Relaxed structures: P6/mmm LaGa2(10-12) on Fm-3m ThO2(110)

3 cells of LaGa2(10-12) on 5 of ThO2(110), with [4-2-2-3] along [1-11]; the film is strained by +3.0% and −3.5% in the plane and +0.5% along its normal. The learned potential PET-MAD placed the film on the substrate, for up to three pairs of terminations. DFT then relaxed up to 6 Å on each side of the interface, with the rest of the substrate held and the rest of the film rigid, and the same atoms of each slab alone.

The interface (42 Ga, 21 La, 100 O and 50 Th atoms), relaxed in r2SCAN+rVV10:
213
Lattice="-7.9049 5.5896 0 -3.9524 -11.1792 0 0 0 46.08" pbc="T T F"
O -3.952 -9.707 7.125
O -7.905 -7.075 7.127
O -3.952 -7.075 7.127
O -7.904 -4.118 7.125
O -3.952 -4.118 7.125
O -7.905 -1.486 7.127
O -3.952 -1.486 7.127
O -7.904 1.472 7.125
O -3.952 1.472 7.125
O -7.905 4.104 7.127
Th -5.923 -8.39 7.231
Th -9.876 -2.801 7.231
Th -5.923 -2.801 7.231
Th -1.971 -2.801 7.231
Th -5.923 2.789 7.231
Th -7.903 -5.594 8.901
Th -3.951 -5.594 8.901
Th -7.903 -0.004 8.901
Th -3.951 -0.004 8.901
Th -7.903 5.586 8.901
O -5.926 -9.769 9.026
O -5.928 -7.011 9.027
O -9.879 -4.179 9.026
O -5.926 -4.179 9.026
O -1.974 -4.179 9.026
O -9.881 -1.422 9.027
O -5.928 -1.422 9.027
O -1.976 -1.422 9.027
O -5.926 1.411 9.026
O -5.928 4.168 9.027
O -3.954 -9.784 11.001
Th -5.927 -8.386 11.02
O -7.906 -6.992 10.999
O -3.953 -6.992 10.999
O -7.906 -4.194 11.001
O -3.954 -4.194 11.001
Th -9.879 -2.796 11.02
Th -5.927 -2.796 11.02
Th -1.974 -2.796 11.02
O -7.906 -1.402 10.999
O -3.953 -1.402 10.999
O -7.906 1.395 11.001
O -3.954 1.395 11.001
Th -5.927 2.793 11.02
O -7.906 4.188 10.999
O -5.929 -6.987 12.97
Th -7.905 -5.59 12.97
Th -3.952 -5.59 12.97
O -9.881 -4.192 12.97
O -5.929 -4.192 12.97
O -1.976 -4.192 12.97
O -9.881 -1.397 12.97
O -5.929 -1.397 12.97
O -1.976 -1.397 12.97
Th -7.905 0 12.97
Th -3.952 0 12.97
Th 0 0 12.97
O -5.929 1.397 12.97
O -1.976 1.397 12.97
O -5.929 4.192 12.97
O -3.952 -9.782 14.947
Th -5.929 -8.384 14.947
O -7.905 -6.987 14.947
O -3.952 -6.987 14.947
O -7.905 -4.192 14.947
O -3.952 -4.192 14.947
Th -9.881 -2.795 14.947
Th -5.929 -2.795 14.947
Th -1.976 -2.795 14.947
O -7.905 -1.397 14.947
O -3.952 -1.397 14.947
O -7.905 1.397 14.947
O -3.952 1.397 14.947
Th -5.929 2.795 14.947
O -7.905 4.192 14.947
O -5.929 -6.987 16.923
Th -7.905 -5.59 16.923
Th -3.952 -5.59 16.923
O -9.881 -4.192 16.923
O -5.929 -4.192 16.923
O -1.976 -4.192 16.923
O -9.881 -1.397 16.923
O -5.929 -1.397 16.923
O -1.976 -1.397 16.923
Th -7.905 0 16.923
Th -3.952 0 16.923
Th 0 0 16.923
O -5.929 1.397 16.923
O -1.976 1.397 16.923
O -5.929 4.192 16.923
O -3.952 -9.782 18.899
Th -5.929 -8.384 18.899
O -7.905 -6.987 18.899
O -3.952 -6.987 18.899
O -7.905 -4.192 18.899
O -3.952 -4.192 18.899
Th -9.881 -2.795 18.899
Th -5.929 -2.795 18.899
Th -1.976 -2.795 18.899
O -7.905 -1.397 18.899
O -3.952 -1.397 18.899
O -7.905 1.397 18.899
O -3.952 1.397 18.899
Th -5.929 2.795 18.899
O -7.905 4.192 18.899
Th -7.903 -0.01 20.839
Th -3.957 -0.002 20.825
O -5.894 -9.778 20.882
O -9.861 -6.986 20.875
O -5.906 -6.991 20.875
Th -11.843 -5.592 20.86
Th -7.903 -5.587 20.87
Th -3.963 -5.583 20.868
O -9.89 -4.187 20.884
O -5.968 -4.19 20.893
O -1.988 -4.207 20.851
O -9.887 -1.412 20.902
O -5.949 -1.399 20.872
O -1.986 -1.386 20.85
O -5.902 1.388 20.857
O -7.817 -7.004 22.844
O -4.022 -4.161 22.814
Th -1.997 -2.796 22.835
O -4.009 -1.394 22.816
O -7.88 1.429 22.767
O -3.878 1.37 22.833
O -7.897 4.172 22.813
O -3.895 -9.821 22.922
Th -5.884 -8.382 22.886
O -3.952 -6.964 22.893
O -7.988 -4.201 22.888
Th -9.893 -2.8 22.922
Th -5.976 -2.805 22.946
O -7.933 -1.378 22.877
Th -5.888 2.786 22.881
O -2.011 -4.322 24.538
O -9.858 -6.842 24.6
Th -3.898 -0.049 24.616
Th -7.975 0.131 24.647
O -5.976 -4.342 24.701
O -1.973 -1.318 24.651
O -5.91 1.289 24.704
Th -7.865 5.438 24.745
Th -7.892 -5.64 24.784
Th -3.998 -5.507 24.774
O -1.932 1.321 24.848
O -5.922 -7.084 24.901
O -9.897 -1.377 24.882
O -5.919 -1.327 24.938
O -9.827 -4.157 25.081
La -5.909 -8.649 26.814
La -9.696 -2.534 26.866
La -5.848 -0.097 27.2
Ga -7.324 2.957 27.638
Ga -3.261 -4.427 27.776
Ga -8.693 0.826 27.942
Ga -7.472 -6.126 28
Ga -4.832 2.873 28.082
Ga -4.657 -6.35 28.287
La -6.077 -3.684 28.783
La -2.184 -1.832 28.761
La -10.308 -5.634 28.881
Ga -3.673 0.907 29.132
Ga -3.782 -8.408 29.353
Ga -7.731 -1.018 29.366
Ga -5.326 -10.159 30.151
Ga -9.294 -2.735 30.205
Ga -5.249 -0.83 30.184
La -2.728 -5.564 30.734
La -6.78 1.872 30.689
La -6.725 -7.445 30.752
Ga -8.167 -4.672 31.188
Ga -4.206 -2.764 31.257
Ga -0.322 -0.901 31.297
Ga -9.733 -6.442 31.962
Ga -5.77 -4.549 31.972
Ga -1.822 -2.717 31.957
La -3.329 -9.216 32.636
La -7.281 -1.763 32.636
La -3.329 0.1 32.636
Ga -4.812 -6.405 33.279
Ga -8.765 1.048 33.279
Ga -4.812 2.911 33.279
Ga -6.323 -8.244 33.911
Ga -2.37 -6.381 33.911
Ga -6.323 1.072 33.911
La -7.811 -5.403 34.485
La -3.858 -3.54 34.485
La -7.811 3.913 34.485
Ga -5.35 -10.142 35.206
Ga -9.302 -2.689 35.206
Ga -5.35 -0.826 35.206
Ga -10.858 -4.441 36.072
Ga -6.906 -2.578 36.072
Ga -2.954 -0.715 36.072
La -4.375 -7.261 36.333
La -8.327 0.192 36.333
La -4.375 2.055 36.333
Ga -9.735 -6.465 36.905
Ga -5.783 -4.602 36.905
Ga -1.83 -2.739 36.905
Ga -7.247 -6.5 37.496
Ga -3.294 -4.637 37.496
Ga -7.247 2.815 37.496
La -8.773 -3.783 38.385
La -4.82 -1.92 38.385
La -0.868 -0.057 38.385
Ga -6.169 -8.513 38.534
Ga -10.122 -1.061 38.534
Ga -6.169 0.803 38.534
Ga -3.679 -8.618 39.082
Ga -7.632 -1.165 39.082
Ga -3.679 0.698 39.082

The strained slab of P6/mmm LaGa2(10-12) alone (42 Ga and 21 La atoms), relaxed in r2SCAN+rVV10:
63
Lattice="-7.9049 5.5896 0 -3.9524 -11.1792 0 0 0 25.6" pbc="T T F"
La -5.72 -9.426 6.754
La -9.672 -1.973 6.754
La -5.72 -0.11 6.754
Ga -7.23 -6.46 7.398
Ga -3.277 -4.597 7.398
Ga -7.23 2.856 7.398
Ga -4.68 -6.661 7.567
Ga -8.633 0.792 7.568
Ga -4.68 2.655 7.566
La -10.074 -5.708 8.441
La -6.121 -3.845 8.44
La -2.169 -1.982 8.441
Ga -3.692 -8.497 9.014
Ga -7.645 -1.043 9.016
Ga -3.693 0.821 9.017
Ga -9.146 -2.896 9.686
Ga -5.194 -1.033 9.685
Ga -1.242 0.831 9.686
La -6.657 -7.566 10.368
La -2.704 -5.703 10.368
La -6.656 1.75 10.368
Ga -8.129 -4.75 10.923
Ga -4.177 -2.886 10.924
Ga -8.129 4.566 10.923
Ga -9.665 -6.554 11.584
Ga -5.713 -4.691 11.583
Ga -1.761 -2.827 11.585
La -11.165 -3.736 12.267
La -7.213 -1.873 12.267
La -3.26 -0.01 12.267
Ga -4.743 -6.514 12.91
Ga -8.696 0.938 12.91
Ga -4.744 2.802 12.91
Ga -6.254 -8.354 13.542
Ga -2.301 -6.49 13.542
Ga -6.254 0.962 13.542
La -7.742 -5.513 14.116
La -3.79 -3.65 14.116
La -7.742 3.803 14.116
Ga -9.234 -2.799 14.837
Ga -5.281 -0.936 14.837
Ga -1.329 0.927 14.837
Ga -10.79 -4.551 15.703
Ga -6.837 -2.688 15.703
Ga -2.885 -0.825 15.703
La -4.306 -7.371 15.963
La -8.258 0.082 15.963
La -4.306 1.945 15.963
Ga -9.666 -6.575 16.536
Ga -5.714 -4.712 16.536
Ga -1.762 -2.849 16.536
Ga -7.178 -6.61 17.127
Ga -3.226 -4.747 17.127
Ga -7.178 2.706 17.127
La -8.704 -3.893 18.015
La -4.752 -2.03 18.015
La -0.799 -0.167 18.015
Ga -6.101 -8.623 18.165
Ga -10.053 -1.171 18.165
Ga -6.101 0.693 18.165
Ga -3.61 -8.728 18.713
Ga -7.563 -1.275 18.713
Ga -3.61 0.588 18.713

The interface (42 Ga, 21 La, 100 O and 50 Th atoms), relaxed in r2SCAN+rVV10:
213
Lattice="-7.9049 5.5896 0 -3.9524 -11.1792 0 0 0 44.8" pbc="T T F"
O -3.952 -9.707 6.561
O -7.905 -7.075 6.564
O -3.952 -7.075 6.564
O -7.904 -4.118 6.561
O -3.952 -4.118 6.561
O -7.905 -1.486 6.564
O -3.952 -1.486 6.564
O -7.904 1.472 6.561
O -3.952 1.472 6.561
O -7.905 4.104 6.564
Th -5.923 -8.39 6.667
Th -9.876 -2.801 6.667
Th -5.923 -2.801 6.667
Th -1.971 -2.801 6.667
Th -5.923 2.789 6.667
Th -7.903 -5.594 8.338
Th -3.951 -5.594 8.338
Th -7.903 -0.004 8.338
Th -3.951 -0.004 8.338
Th -7.903 5.586 8.338
O -5.926 -9.769 8.462
O -5.928 -7.011 8.463
O -9.879 -4.179 8.462
O -5.926 -4.179 8.462
O -1.974 -4.179 8.462
O -9.881 -1.422 8.463
O -5.928 -1.422 8.463
O -1.976 -1.422 8.463
O -5.926 1.411 8.462
O -5.928 4.168 8.463
O -3.954 -9.784 10.437
O -7.906 -6.992 10.436
O -3.953 -6.992 10.436
O -7.906 -4.194 10.437
O -3.954 -4.194 10.437
O -7.906 -1.402 10.436
O -3.953 -1.402 10.436
O -7.906 1.395 10.437
O -3.954 1.395 10.437
O -7.906 4.188 10.436
Th -5.927 -8.386 10.456
Th -9.879 -2.796 10.456
Th -5.927 -2.796 10.456
Th -1.974 -2.796 10.456
Th -5.927 2.793 10.456
O -5.929 -6.987 12.407
Th -7.905 -5.59 12.407
Th -3.952 -5.59 12.407
O -9.881 -4.192 12.407
O -5.929 -4.192 12.407
O -1.976 -4.192 12.407
O -9.881 -1.397 12.407
O -5.929 -1.397 12.407
O -1.976 -1.397 12.407
Th -7.905 0 12.407
Th -3.952 0 12.407
Th 0 0 12.407
O -5.929 1.397 12.407
O -1.976 1.397 12.407
O -5.929 4.192 12.407
O -3.952 -9.782 14.383
Th -5.929 -8.384 14.383
O -7.905 -6.987 14.383
O -3.952 -6.987 14.383
O -7.905 -4.192 14.383
O -3.952 -4.192 14.383
Th -9.881 -2.795 14.383
Th -5.929 -2.795 14.383
Th -1.976 -2.795 14.383
O -7.905 -1.397 14.383
O -3.952 -1.397 14.383
O -7.905 1.397 14.383
O -3.952 1.397 14.383
Th -5.929 2.795 14.383
O -7.905 4.192 14.383
O -5.929 -6.987 16.359
Th -7.905 -5.59 16.359
Th -3.952 -5.59 16.359
O -9.881 -4.192 16.359
O -5.929 -4.192 16.359
O -1.976 -4.192 16.359
O -9.881 -1.397 16.359
O -5.929 -1.397 16.359
O -1.976 -1.397 16.359
Th -7.905 0 16.359
Th -3.952 0 16.359
Th 0 0 16.359
O -5.929 1.397 16.359
O -1.976 1.397 16.359
O -5.929 4.192 16.359
O -3.952 -9.782 18.335
Th -5.929 -8.384 18.335
O -7.905 -6.987 18.335
O -3.952 -6.987 18.335
O -7.905 -4.192 18.335
O -3.952 -4.192 18.335
Th -9.881 -2.795 18.335
Th -5.929 -2.795 18.335
Th -1.976 -2.795 18.335
O -7.905 -1.397 18.335
O -3.952 -1.397 18.335
O -7.905 1.397 18.335
O -3.952 1.397 18.335
Th -5.929 2.795 18.335
O -7.905 4.192 18.335
O -5.93 -9.778 20.316
O -9.862 -6.993 20.315
O -5.953 -6.997 20.328
Th -7.905 -5.598 20.296
Th -3.94 -5.594 20.27
O -9.906 -4.207 20.316
O -5.915 -4.209 20.293
O -1.956 -4.196 20.295
O -9.895 -1.402 20.288
O -5.931 -1.39 20.286
O -1.947 -1.403 20.333
Th -7.914 -0.003 20.281
Th -3.946 0.001 20.289
Th -0.006 -0.002 20.308
O -5.932 1.401 20.326
O -7.902 -4.201 22.245
O -7.94 -1.422 22.24
O -3.934 -1.427 22.235
O -4.037 -9.795 22.332
O -3.985 -6.987 22.26
O -3.873 -4.181 22.253
Th -9.904 -2.841 22.32
Th -5.931 -2.808 22.282
O -7.914 1.374 22.317
O -3.941 1.366 22.282
Th -5.912 2.789 22.34
O -7.835 4.198 22.314
Th -5.954 -8.377 22.368
O -7.911 -6.963 22.366
Th -1.935 -2.776 22.357
Th -4.004 -5.566 24.072
O -9.868 -4.374 24.062
O -5.935 -4.263 24.084
O -5.932 -1.318 24.075
O -1.952 -1.315 24.125
Th -7.835 -0.081 24.123
Th -3.976 -0.103 24.134
Th -3.952 -11.173 24.231
Th -7.878 -5.506 24.196
O -9.899 -1.443 24.21
O -5.885 1.389 24.224
O -5.888 -6.881 24.327
O -2.064 1.342 24.288
O -5.934 4.155 24.377
O -1.946 -4.291 24.463
Ga -6.53 -9.227 26.119
Ga -10.481 -1.768 26.208
La -5.643 2.859 26.288
La -1.8 -4.419 26.902
Ga -4.064 -9.302 26.957
Ga -6.837 0.355 27.099
La -5.486 -6.7 27.186
Ga -8.196 -1.697 27.284
Ga -4.272 0.243 27.357
Ga -10.959 -5.811 27.723
Ga -7.053 -3.891 27.889
Ga -8.459 -5.881 28.194
Ga -3.135 -1.87 28.185
Ga -4.552 -3.947 28.382
Ga -8.501 3.599 28.553
La -9.972 -3.179 29.196
La -1.895 0.716 29.19
La -5.929 -1.351 29.348
Ga -7.423 1.616 29.55
Ga -7.476 -7.569 29.778
Ga -3.543 -5.709 29.835
Ga -8.931 -0.345 30.01
Ga -4.893 1.56 29.957
Ga -5.003 -7.648 30.299
La -6.442 4.415 30.885
La -6.494 -4.888 31.003
La -2.461 -3.055 30.993
Ga -4.025 -9.491 31.647
Ga -7.978 -2.038 31.647
Ga -4.025 -0.175 31.647
Ga -9.488 -3.878 32.279
Ga -5.536 -2.014 32.279
Ga -1.583 -0.151 32.279
La -7.018 -8.519 32.924
La -3.066 -6.656 32.924
La -7.018 0.797 32.924
Ga -8.521 -5.738 33.557
Ga -4.569 -3.875 33.557
Ga -8.521 3.578 33.557
Ga -6.09 -5.7 34.23
Ga -2.137 -3.837 34.23
Ga -6.09 3.616 34.23
La -11.487 -4.766 34.724
La -7.535 -2.903 34.724
La -3.583 -1.04 34.724
Ga -5.07 -7.578 35.449
Ga -9.022 -0.125 35.449
Ga -5.07 1.738 35.449
Ga -10.515 -1.983 36.148
Ga -6.562 -0.12 36.148
Ga -2.61 1.743 36.148
La -8.081 -6.632 36.695
La -4.128 -4.769 36.695
La -8.081 2.684 36.695
Ga -9.501 -3.852 37.552
Ga -5.548 -1.989 37.552
Ga -1.596 -0.126 37.552
Ga -10.888 -5.932 37.74
Ga -6.935 -4.068 37.74
Ga -2.983 -2.205 37.74
La -4.514 -8.567 38.306
La -8.466 -1.114 38.306
La -4.514 0.749 38.306

The strained slab of P6/mmm LaGa2(10-12) alone (42 Ga and 21 La atoms), relaxed in r2SCAN+rVV10:
63
Lattice="-7.9049 5.5896 0 -3.9524 -11.1792 0 0 0 25.6" pbc="T T F"
Ga -6.582 -9.281 6.79
Ga -2.629 -7.418 6.79
Ga -6.582 0.034 6.789
Ga -4.078 -9.409 7.318
Ga -8.03 -1.956 7.317
Ga -4.077 -0.093 7.317
La -5.448 -6.645 7.479
La -9.4 0.808 7.479
La -5.448 2.67 7.48
Ga -10.923 -5.822 8.344
Ga -6.971 -3.959 8.344
Ga -3.018 -2.096 8.343
Ga -8.435 -5.834 9.031
Ga -4.482 -3.971 9.031
Ga -8.435 3.482 9.031
La -9.84 -3.156 9.583
La -5.888 -1.293 9.583
La -1.936 0.57 9.584
Ga -7.336 -7.849 9.909
Ga -3.384 -5.985 9.908
Ga -7.337 1.467 9.909
Ga -4.981 -7.66 10.878
Ga -8.934 -0.207 10.879
Ga -4.981 1.656 10.879
La -6.436 -4.962 11.388
La -2.484 -3.099 11.388
La -6.436 4.354 11.388
Ga -3.963 -9.581 12.052
Ga -7.915 -2.128 12.052
Ga -3.963 -0.265 12.052
Ga -9.426 -3.968 12.684
Ga -5.473 -2.105 12.684
Ga -1.521 -0.241 12.684
La -6.956 -8.609 13.329
La -3.004 -6.746 13.329
La -6.956 0.707 13.329
Ga -8.459 -5.829 13.962
Ga -4.506 -3.965 13.962
Ga -8.459 3.487 13.962
Ga -6.027 -5.79 14.635
Ga -2.075 -3.927 14.635
Ga -6.027 3.526 14.635
La -11.425 -4.856 15.129
La -7.473 -2.993 15.129
La -3.52 -1.13 15.129
Ga -5.007 -7.669 15.854
Ga -8.96 -0.216 15.854
Ga -5.007 1.647 15.854
Ga -10.452 -2.073 16.553
Ga -6.5 -0.21 16.553
Ga -2.547 1.653 16.553
La -8.019 -6.723 17.1
La -4.066 -4.86 17.1
La -8.019 2.593 17.1
Ga -9.439 -3.943 17.957
Ga -5.486 -2.079 17.957
Ga -1.534 -0.216 17.957
Ga -10.826 -6.022 18.145
Ga -6.873 -4.159 18.145
Ga -2.921 -2.296 18.145
La -4.452 -8.657 18.711
La -8.404 -1.204 18.711
La -4.452 0.659 18.711
